Relaxed structures from a DFT study of the CsCl-type NiAl(110) / one sheet of h-BN / CsCl-type NiAl(110) junction

They can include metastable forms and reference structures, such as a clean host or a free molecule. Learned potentials proposed many of the starting structures, and made any amorphous part.

The stack (89 Al, 20 B, 20 N and 89 Ni atoms), relaxed in r2SCAN+rVV10 under constraints:
218
Lattice="8.6176 0 0 0 12.3135 0 0 0 37" pbc="T T F"
Al 0.814 0.402 6.5
Ni 3.207 1.087 6.5
Al 5.601 1.771 6.5
Ni 7.995 2.455 6.5
Al 1.771 3.139 6.5
Ni 4.165 3.823 6.5
Al 6.559 4.507 6.5
Ni 0.335 5.191 6.5
Al 2.729 5.875 6.5
Ni 5.122 6.559 6.5
Al 7.516 7.243 6.5
Ni 1.292 7.927 6.5
Al 3.686 8.611 6.5
Ni 6.08 9.296 6.5
Al 8.474 9.98 6.5
Ni 2.25 10.664 6.5
Al 4.644 11.348 6.5
Ni 7.037 12.032 6.5
Ni 5.122 0.402 8.505
Al 7.516 1.087 8.505
Ni 1.292 1.771 8.505
Al 3.686 2.455 8.505
Ni 6.08 3.139 8.505
Al 8.474 3.823 8.505
Ni 2.25 4.507 8.505
Al 4.644 5.191 8.505
Ni 7.037 5.875 8.505
Al 0.814 6.559 8.505
Ni 3.207 7.243 8.505
Al 5.601 7.927 8.505
Ni 7.995 8.611 8.505
Al 1.771 9.296 8.505
Ni 4.165 9.98 8.505
Al 6.559 10.664 8.505
Ni 0.335 11.348 8.505
Al 2.729 12.032 8.505
Al 0.818 0.402 10.519
Ni 3.206 1.094 10.534
Al 5.596 1.777 10.508
Ni 7.988 2.438 10.526
Al 1.766 3.118 10.526
Al 6.55 4.502 10.506
Ni 0.334 5.187 10.498
Al 2.729 5.875 10.499
Ni 5.11 6.538 10.525
Al 7.514 7.241 10.486
Ni 1.289 7.931 10.499
Al 3.693 8.61 10.486
Ni 6.094 9.302 10.484
Al 8.482 10 10.511
Ni 2.256 10.665 10.512
Al 4.643 11.35 10.488
Ni 7.052 12.049 10.512
Ni 4.15 3.824 10.561
Ni 5.111 0.394 12.446
Ni 1.274 1.735 12.542
Ni 6.078 3.129 12.492
Al 8.474 3.838 12.5
Ni 2.243 4.525 12.474
Ni 7.037 5.891 12.469
Al 0.815 6.567 12.501
Ni 3.23 7.254 12.467
Al 5.612 7.948 12.476
Ni 7.996 8.607 12.461
Al 1.771 9.281 12.49
Ni 4.17 9.978 12.46
Al 6.555 10.658 12.482
Ni 0.344 11.36 12.537
Al 2.71 12.015 12.537
Al 7.532 1.074 12.586
Al 3.685 2.486 12.608
Al 4.636 5.158 12.613
Ni 3.181 1.05 14.404
Ni 7.882 2.617 14.418
Ni 0.412 5.207 14.414
Ni 5.166 6.668 14.39
Ni 1.298 7.939 14.403
Ni 6.081 9.287 14.394
Ni 2.248 10.553 14.392
Ni 6.961 11.91 14.393
Al 5.572 1.7 14.517
Al 1.719 3.114 14.514
Al 6.574 4.603 14.539
Al 2.758 5.929 14.53
Al 7.547 7.255 14.583
Al 3.692 8.619 14.586
Al 8.468 9.957 14.554
Al 4.627 11.322 14.561
N 5.287 1.771 17.834
B 0.258 0.536 17.88
N 3.132 0.537 17.869
B 4.565 0.536 17.869
N 7.441 0.536 17.873
N 0.978 1.769 17.877
B 2.41 1.769 17.879
B 6.722 1.77 17.878
B 0.257 2.999 17.947
N 3.132 3.002 17.906
B 4.565 3.003 17.889
N 7.441 2.999 17.947
N 5.288 4.234 17.941
N 0.977 11.617 17.915
B 2.409 11.618 17.918
N 5.285 11.619 17.912
B 6.72 11.619 17.922
N 0.977 4.23 18.029
B 2.41 4.232 17.989
B 6.722 4.231 17.995
N 3.131 5.464 18.001
B 4.565 5.466 17.995
B 0.258 10.39 18.018
N 3.132 10.389 17.994
B 4.565 10.388 17.999
N 7.44 10.39 18.015
B 0.256 5.461 18.085
N 7.441 5.461 18.072
B 2.411 6.695 18.084
N 5.287 6.694 18.067
B 6.72 6.693 18.084
B 0.257 7.926 18.121
N 3.132 7.926 18.068
B 4.566 7.926 18.067
N 7.442 7.925 18.086
N 0.978 9.158 18.094
B 2.411 9.158 18.053
N 5.287 9.158 18.057
B 6.72 9.157 18.05
N 0.979 6.693 18.152
Al 7.72 1.075 21.504
Al 3.888 2.446 21.509
Al 0.063 3.813 21.516
Al 4.849 5.181 21.522
Al 1.018 6.551 21.511
Al 5.804 7.916 21.53
Al 1.973 9.289 21.525
Al 6.767 10.655 21.515
Al 2.934 12.025 21.509
Ni 5.327 0.393 21.666
Ni 1.494 1.76 21.668
Ni 6.285 3.126 21.67
Ni 2.456 4.502 21.676
Ni 7.243 5.863 21.675
Ni 3.409 7.235 21.678
Ni 8.196 8.598 21.681
Ni 4.371 9.973 21.676
Ni 0.544 11.343 21.673
Al 1.019 0.395 23.571
Ni 3.412 1.078 23.606
Al 5.805 1.76 23.569
Ni 8.198 2.443 23.605
Al 1.975 3.128 23.57
Ni 4.368 3.811 23.609
Al 6.762 4.495 23.572
Ni 0.539 5.181 23.608
Al 2.932 5.866 23.575
Ni 5.325 6.548 23.613
Al 7.72 7.231 23.575
Ni 1.495 7.917 23.611
Al 3.89 8.604 23.575
Ni 6.286 9.289 23.612
Al 0.061 9.973 23.572
Ni 2.456 10.659 23.609
Al 4.85 11.341 23.571
Ni 7.243 12.025 23.607
Ni 5.328 0.394 25.583
Al 7.721 1.078 25.595
Ni 1.497 1.762 25.583
Al 3.89 2.445 25.595
Ni 6.284 3.128 25.583
Al 0.06 3.812 25.594
Ni 2.453 4.496 25.584
Al 4.847 5.18 25.596
Ni 7.241 5.864 25.584
Al 1.017 6.549 25.596
Ni 3.411 7.234 25.585
Al 5.806 7.919 25.596
Ni 8.2 8.603 25.584
Al 1.976 9.287 25.595
Ni 4.37 9.972 25.583
Al 6.764 10.656 25.596
Ni 0.54 11.34 25.584
Al 2.934 12.024 25.595
Al 1.018 0.393 27.594
Ni 3.412 1.077 27.594
Al 5.806 1.761 27.594
Ni 8.199 2.445 27.594
Al 1.976 3.13 27.594
Ni 4.369 3.814 27.594
Al 6.763 4.498 27.594
Ni 0.539 5.182 27.594
Al 2.933 5.866 27.594
Ni 5.327 6.55 27.594
Al 7.721 7.234 27.594
Ni 1.497 7.918 27.594
Al 3.891 8.602 27.594
Ni 6.284 9.286 27.594
Al 0.061 9.97 27.594
Ni 2.454 10.654 27.594
Al 4.848 11.339 27.594
Ni 7.242 12.023 27.594
Ni 5.327 0.393 29.599
Al 7.721 1.077 29.599
Ni 1.497 1.761 29.599
Al 3.891 2.445 29.599
Ni 6.284 3.13 29.599
Al 0.061 3.814 29.599
Ni 2.454 4.498 29.599
Al 4.848 5.182 29.599
Ni 7.242 5.866 29.599
Al 1.018 6.55 29.599
Ni 3.412 7.234 29.599
Al 5.806 7.918 29.599
Ni 8.199 8.602 29.599
Al 1.976 9.286 29.599
Ni 4.369 9.97 29.599
Al 6.763 10.654 29.599
Ni 0.539 11.339 29.599
Al 2.933 12.023 29.599

The stack (89 Al, 20 B, 20 N and 89 Ni atoms), relaxed in r2SCAN+rVV10 under constraints:
218
Lattice="8.6176 0 0 0 12.3135 0 0 0 37" pbc="T T F"
Al 4.309 0 6.5
Ni 6.703 0.684 6.5
Al 0.479 1.368 6.5
Ni 2.873 2.052 6.5
Al 5.266 2.736 6.5
Ni 7.66 3.42 6.5
Al 1.436 4.104 6.5
Ni 3.83 4.789 6.5
Al 6.224 5.473 6.5
Ni 0 6.157 6.5
Al 2.394 6.841 6.5
Ni 4.788 7.525 6.5
Al 7.181 8.209 6.5
Ni 0.958 8.893 6.5
Al 3.351 9.577 6.5
Ni 5.745 10.261 6.5
Al 8.139 10.945 6.5
Ni 1.915 11.629 6.5
Ni 0 0 8.505
Al 2.394 0.684 8.505
Ni 4.788 1.368 8.505
Al 7.181 2.052 8.505
Ni 0.958 2.736 8.505
Al 3.351 3.42 8.505
Ni 5.745 4.104 8.505
Al 8.139 4.789 8.505
Ni 1.915 5.473 8.505
Al 4.309 6.157 8.505
Ni 6.703 6.841 8.505
Al 0.479 7.525 8.505
Ni 2.873 8.209 8.505
Al 5.266 8.893 8.505
Ni 7.66 9.577 8.505
Al 1.436 10.261 8.505
Ni 3.83 10.945 8.505
Al 6.224 11.629 8.505
Ni 6.701 0.681 10.516
Al 0.477 1.365 10.503
Ni 2.871 2.05 10.515
Al 5.265 2.735 10.503
Ni 7.66 3.419 10.516
Al 1.436 4.104 10.503
Ni 3.831 4.789 10.515
Al 6.225 5.474 10.503
Ni 0.001 6.159 10.515
Al 2.396 6.843 10.503
Ni 4.79 7.527 10.516
Al 7.183 8.211 10.504
Ni 0.959 8.896 10.516
Al 3.352 9.578 10.504
Ni 5.745 10.261 10.517
Al 8.139 10.945 10.505
Ni 1.914 11.627 10.516
Al 4.308 12.311 10.504
Al 2.392 0.681 12.528
Ni 4.785 1.362 12.488
Al 7.18 2.047 12.525
Ni 0.955 2.732 12.487
Al 3.35 3.419 12.523
Ni 5.746 4.105 12.486
Al 8.14 4.79 12.524
Ni 1.917 5.476 12.486
Al 4.311 6.159 12.526
Ni 6.706 6.846 12.49
Al 0.481 7.53 12.526
Ni 2.875 8.213 12.493
Al 5.267 8.894 12.531
Ni 7.66 9.578 12.495
Al 1.437 10.261 12.532
Ni 3.83 10.943 12.494
Al 6.223 11.627 12.53
Ni 0 12.31 12.495
Ni 6.703 0.68 14.43
Ni 2.869 2.05 14.422
Ni 7.655 3.418 14.416
Ni 3.835 4.788 14.419
Ni 0.006 6.164 14.418
Ni 4.789 7.523 14.43
Ni 0.957 8.893 14.433
Ni 5.746 10.259 14.432
Ni 1.916 11.632 14.433
Al 0.478 1.371 14.591
Al 5.264 2.732 14.568
Al 1.434 4.105 14.567
Al 6.23 5.475 14.576
Al 2.397 6.841 14.58
Al 7.181 8.21 14.595
Al 3.351 9.577 14.593
Al 8.14 10.944 14.593
Al 4.309 12.31 14.588
N 0.401 1.85 18.017
N 4.708 1.851 18.037
B 6.141 1.851 18.022
N 2.554 3.084 18.042
B 3.987 3.084 18.014
N 6.863 3.083 17.974
B 8.296 3.083 17.971
N 0.399 4.317 17.972
B 1.833 4.317 18.018
N 4.708 4.316 17.981
B 6.141 4.316 17.976
N 2.553 5.55 18.037
B 3.986 5.548 18.024
N 6.861 5.55 17.964
B 8.296 5.551 17.99
N 6.863 0.62 18.083
B 8.296 0.62 18.114
B 1.832 1.853 18.087
N 0.399 6.78 18.092
B 1.832 6.779 18.118
N 4.707 6.779 18.096
B 6.141 6.78 18.058
N 6.862 8.012 18.111
N 2.553 0.625 18.214
B 3.988 0.625 18.161
N 2.554 8.009 18.209
B 3.986 8.007 18.193
B 8.296 8.011 18.156
B 6.142 9.242 18.198
N 6.862 10.474 18.229
N 0.398 11.706 18.236
N 4.707 11.705 18.208
B 6.141 11.706 18.166
N 0.398 9.239 18.285
B 1.832 9.239 18.292
N 4.709 9.24 18.264
N 2.553 10.474 18.341
B 3.986 10.474 18.284
B 8.296 10.473 18.26
B 1.831 11.705 18.269
Al 7.211 2.079 21.5
Al 3.367 3.431 21.493
Al 8.162 4.777 21.496
Al 4.322 6.133 21.496
Al 2.437 0.675 21.553
Al 0.474 7.532 21.563
Al 5.29 8.823 21.584
Al 6.237 11.7 21.586
Ni 0.077 0.153 21.7
Ni 4.833 1.478 21.69
Ni 0.992 2.768 21.676
Ni 5.764 4.106 21.689
Ni 1.922 5.438 21.675
Ni 6.698 6.736 21.692
Ni 2.833 8.053 21.702
Ni 1.467 10.263 21.755
Al 3.324 9.65 23.396
Al 8.209 10.871 23.394
Al 7.205 8.22 23.496
Al 4.325 12.304 23.494
Ni 6.741 0.673 23.613
Al 0.497 1.415 23.602
Ni 2.91 2.061 23.604
Al 5.305 2.737 23.601
Ni 7.676 3.445 23.612
Al 1.456 4.104 23.584
Ni 3.854 4.763 23.61
Al 6.225 5.472 23.601
Ni 0.002 6.147 23.607
Al 2.415 6.792 23.603
Ni 4.789 7.536 23.613
Ni 0.988 8.815 23.63
Ni 5.765 10.261 23.562
Ni 1.926 11.709 23.63
Ni 2.908 8.239 25.544
Ni 7.691 9.583 25.51
Ni 3.84 10.94 25.51
Ni 0.005 12.283 25.544
Al 2.412 0.692 25.59
Ni 4.805 1.35 25.571
Al 7.203 2.047 25.59
Ni 0.973 2.753 25.591
Al 3.376 3.413 25.592
Ni 5.765 4.104 25.588
Al 8.154 4.795 25.593
Ni 1.939 5.456 25.591
Al 4.327 6.161 25.59
Ni 6.725 6.859 25.572
Al 0.501 7.518 25.59
Al 5.288 8.907 25.564
Al 1.457 10.262 25.569
Al 6.243 11.616 25.564
Al 4.329 0 27.575
Ni 6.723 0.684 27.575
Al 0.499 1.368 27.575
Ni 2.893 2.052 27.575
Al 5.287 2.736 27.575
Ni 7.68 3.42 27.575
Al 1.457 4.104 27.575
Ni 3.85 4.788 27.575
Al 6.244 5.473 27.575
Ni 0.02 6.157 27.575
Al 2.414 6.841 27.575
Ni 4.808 7.525 27.575
Al 7.202 8.209 27.575
Ni 0.978 8.893 27.575
Al 3.372 9.577 27.575
Ni 5.765 10.261 27.575
Al 8.159 10.945 27.575
Ni 1.935 11.629 27.575
Ni 0.02 0 29.581
Al 2.414 0.684 29.581
Ni 4.808 1.368 29.581
Al 7.202 2.052 29.581
Ni 0.978 2.736 29.581
Al 3.372 3.42 29.581
Ni 5.765 4.104 29.581
Al 8.159 4.788 29.581
Ni 1.935 5.473 29.581
Al 4.329 6.157 29.581
Ni 6.723 6.841 29.581
Al 0.499 7.525 29.581
Ni 2.893 8.209 29.581
Al 5.287 8.893 29.581
Ni 7.68 9.577 29.581
Al 1.457 10.261 29.581
Ni 3.85 10.945 29.581
Al 6.244 11.629 29.581

One of the parted halves (45 Al, 20 B, 20 N and 45 Ni atoms), relaxed in r2SCAN+rVV10 with the first 36 atoms held:
130
Lattice="8.6176 0 0 0 12.3135 0 0 0 37" pbc="T T F"
Al 4.309 0 6.5
Ni 6.703 0.684 6.5
Al 0.479 1.368 6.5
Ni 2.873 2.052 6.5
Al 5.266 2.736 6.5
Ni 7.66 3.42 6.5
Al 1.436 4.104 6.5
Ni 3.83 4.789 6.5
Al 6.224 5.473 6.5
Ni 0 6.157 6.5
Al 2.394 6.841 6.5
Ni 4.788 7.525 6.5
Al 7.181 8.209 6.5
Ni 0.958 8.893 6.5
Al 3.351 9.577 6.5
Ni 5.745 10.261 6.5
Al 8.139 10.945 6.5
Ni 1.915 11.629 6.5
Ni 0 0 8.505
Al 2.394 0.684 8.505
Ni 4.788 1.368 8.505
Al 7.181 2.052 8.505
Ni 0.958 2.736 8.505
Al 3.351 3.42 8.505
Ni 5.745 4.104 8.505
Al 8.139 4.789 8.505
Ni 1.915 5.473 8.505
Al 4.309 6.157 8.505
Ni 6.703 6.841 8.505
Al 0.479 7.525 8.505
Ni 2.873 8.209 8.505
Al 5.266 8.893 8.505
Ni 7.66 9.577 8.505
Al 1.436 10.261 8.505
Ni 3.83 10.945 8.505
Al 6.224 11.629 8.505
Al 4.308 0 10.505
Ni 6.702 0.683 10.517
Al 0.478 1.367 10.504
Ni 2.872 2.051 10.516
Al 5.266 2.736 10.505
Ni 7.66 3.42 10.517
Al 1.436 4.104 10.505
Ni 3.83 4.789 10.517
Al 6.224 5.473 10.505
Ni 0 6.157 10.516
Al 2.394 6.842 10.504
Ni 4.788 7.526 10.517
Al 7.182 8.21 10.505
Ni 0.958 8.894 10.517
Al 3.352 9.578 10.506
Ni 5.745 10.262 10.517
Al 8.139 10.945 10.505
Ni 1.915 11.629 10.517
Ni 0 0 12.494
Al 2.393 0.682 12.529
Ni 4.786 1.366 12.494
Al 7.18 2.052 12.528
Ni 0.957 2.735 12.491
Al 3.351 3.419 12.528
Ni 5.744 4.104 12.493
Al 8.139 4.789 12.528
Ni 1.916 5.474 12.491
Al 4.31 6.158 12.529
Ni 6.704 6.844 12.493
Al 0.479 7.526 12.528
Ni 2.873 8.21 12.493
Al 5.266 8.893 12.53
Ni 7.66 9.578 12.493
Al 1.436 10.261 12.531
Ni 3.831 10.946 12.494
Al 6.224 11.63 12.53
Ni 6.704 0.686 14.43
Ni 2.869 2.048 14.427
Ni 7.656 3.421 14.427
Ni 3.833 4.787 14.425
Ni 0.003 6.16 14.425
Ni 4.787 7.527 14.43
Ni 0.956 8.89 14.429
Ni 5.744 10.263 14.427
Ni 1.917 11.629 14.431
Al 4.311 0 14.595
Al 0.478 1.369 14.588
Al 5.263 2.734 14.589
Al 1.437 4.103 14.58
Al 6.226 5.477 14.583
Al 2.395 6.837 14.59
Al 7.18 8.212 14.592
Al 3.351 9.576 14.588
Al 8.139 10.945 14.588
N 4.666 0.059 18.139
B 3.943 1.29 18.126
N 0.358 2.52 18.133
B 1.791 2.521 18.128
N 4.667 2.522 18.101
B 6.101 2.52 18.123
N 2.511 3.753 18.109
B 3.944 3.753 18.095
N 6.821 3.752 18.121
B 8.254 3.752 18.115
N 0.358 4.984 18.118
B 1.79 4.985 18.11
N 4.666 4.984 18.102
B 6.099 4.983 18.11
N 2.511 6.217 18.109
B 3.946 6.216 18.106
N 6.82 6.214 18.113
B 8.255 6.215 18.122
B 1.789 7.448 18.147
N 4.666 7.446 18.133
B 6.098 7.446 18.126
N 6.821 8.677 18.148
N 0.358 0.059 18.192
B 1.791 0.059 18.174
B 6.1 0.058 18.156
N 2.512 1.29 18.154
N 6.82 1.289 18.161
B 8.253 1.289 18.162
N 0.357 7.446 18.165
N 2.512 8.679 18.17
B 3.945 8.677 18.155
B 8.255 8.677 18.172
N 0.357 9.909 18.206
B 1.79 9.91 18.187
N 4.666 9.909 18.171
B 6.099 9.91 18.162
N 2.512 11.141 18.189
B 3.944 11.14 18.166
N 6.821 11.14 18.189
B 8.254 11.141 18.199

One of the parted halves (45 Al and 45 Ni atoms), relaxed in r2SCAN+rVV10 with the first 36 atoms held:
90
Lattice="8.6176 0 0 0 12.3135 0 0 0 37" pbc="T T F"
Ni 6.227 0.386 27.69
Al 0.004 1.07 27.69
Ni 2.397 1.755 27.69
Al 4.791 2.439 27.69
Ni 7.185 3.123 27.69
Al 0.961 3.807 27.69
Ni 3.355 4.491 27.69
Al 5.749 5.175 27.69
Ni 8.142 5.859 27.69
Al 1.919 6.543 27.69
Ni 4.312 7.227 27.69
Al 6.706 7.911 27.69
Ni 0.482 8.595 27.69
Al 2.876 9.279 27.69
Ni 5.27 9.963 27.69
Al 7.664 10.648 27.69
Ni 1.44 11.332 27.69
Al 3.834 12.016 27.69
Al 1.919 0.386 29.695
Ni 4.312 1.07 29.695
Al 6.706 1.755 29.695
Ni 0.482 2.439 29.695
Al 2.876 3.123 29.695
Ni 5.27 3.807 29.695
Al 7.664 4.491 29.695
Ni 1.44 5.175 29.695
Al 3.834 5.859 29.695
Ni 6.227 6.543 29.695
Al 0.004 7.227 29.695
Ni 2.397 7.911 29.695
Al 4.791 8.595 29.695
Ni 7.185 9.279 29.695
Al 0.961 9.963 29.695
Ni 3.355 10.648 29.695
Al 5.749 11.332 29.695
Ni 8.142 12.016 29.695
Al 1.918 0.387 21.603
Al 6.706 1.755 21.603
Al 2.876 3.123 21.603
Al 7.663 4.491 21.603
Al 3.834 5.859 21.602
Al 0.003 7.228 21.602
Al 4.791 8.595 21.602
Al 0.96 9.964 21.602
Al 5.748 11.332 21.603
Ni 4.312 1.071 21.776
Ni 0.482 2.439 21.777
Ni 5.27 3.807 21.777
Ni 1.439 5.175 21.776
Ni 6.227 6.543 21.776
Ni 2.397 7.911 21.776
Ni 7.184 9.279 21.776
Ni 3.354 10.647 21.776
Ni 8.142 12.016 21.776
Ni 6.227 0.386 23.703
Al 0.003 1.071 23.67
Ni 2.397 1.755 23.703
Al 4.791 2.439 23.67
Ni 7.185 3.123 23.704
Al 0.961 3.807 23.67
Ni 3.355 4.491 23.703
Al 5.748 5.175 23.67
Ni 8.142 5.86 23.703
Al 1.918 6.544 23.67
Ni 4.312 7.228 23.703
Al 6.706 7.911 23.67
Ni 0.482 8.596 23.703
Al 2.875 9.279 23.669
Ni 5.269 9.963 23.703
Al 7.663 10.648 23.67
Ni 1.44 11.332 23.703
Al 3.833 12.016 23.669
Al 1.918 0.386 25.691
Ni 4.312 1.07 25.68
Al 6.706 1.754 25.691
Ni 0.482 2.439 25.68
Al 2.876 3.123 25.691
Ni 5.27 3.807 25.68
Al 7.664 4.491 25.691
Ni 1.44 5.175 25.68
Al 3.834 5.859 25.691
Ni 6.227 6.543 25.68
Al 0.003 7.227 25.691
Ni 2.397 7.912 25.68
Al 4.791 8.595 25.691
Ni 7.185 9.28 25.68
Al 0.961 9.964 25.691
Ni 3.354 10.648 25.68
Al 5.748 11.332 25.691
Ni 8.142 12.016 25.68
